Computed properties of CaLa2Cu3 (P4/mmm)

The starting structure is a guess, made by putting other elements into a known structure and scaling its cell.

The geometry is from r2SCAN (VASP, 500 eV cutoff) under symmetry constraints. Single-point runs followed with the hybrid HSE06 (VASP). Values from PBEsol (GPAW) and the machine-learned potential PET-OMat-S follow a separate relaxation.

Computing times, on virtual CPUs of a shared Intel Xeon server
Method | k-points | One run
r2SCAN (VASP) | 11×11×4 | not given
PBEsol (GPAW) | 11×11×4 | 19 min on 2 CPUs
TM (VASP) | 11×11×4 | not given
OFR2 (VASP) | 11×11×4 | not given
HSE06 (VASP) | 10×10×4 | not given
PET-OMat-S | n/a | under 1 s on 1 CPU
One run is the wall time to compute the 6-atom cell from scratch, at fixed geometry with those k-points, plus any analysis of its bands, orbitals and charges, which differs between methods. HSE06 (VASP) takes its exact exchange from every second k-point along each axis.

HSE06 tends to make a metal's bands too wide and its moments too large, so a GGA is often nearer to measurement. The density of states is a broadened average over interpolated bands, and can be 20% or more from the value at the Fermi level itself.

The crystal is tetragonal (P4/mmm). Its primitive cell in POSCAR format:
CaLa2Cu3
1.0
3.6048 0 0
0 3.6048 0
0 0 10.9191
Ca Cu La
1 3 2
Direct
0 0 0
0.5 0.5 0.5
0.5 0.5 0.1703
0.5 0.5 0.8297
0 0 0.3297
0 0 0.6703

At 0 K, PBEsol finds no imaginary vibration at the zone centre, though PET-OMat-S finds it unstable, with imaginary vibration in a supercell of 24 atoms (down to 28i cm⁻¹).

Property | r2SCAN | HSE06 | PBEsol | PET-OMat-S
Formation energy (eV/atom) | −0.089 | n/a | −0.069 | −0.107
Volume per atom (Å³) | 23.65 | n/a | 22.77 | 23.78
Bulk modulus (GPa) | n/a | n/a | n/a | 45
Density of states at E_F (states/eV per atom) | 0.76 | 0.64 | 0.87 | n/a
Highest phonon at Γ (cm⁻¹) | n/a | n/a | 175 | 166

It has no band gap in r2SCAN. It has none in HSE06 either.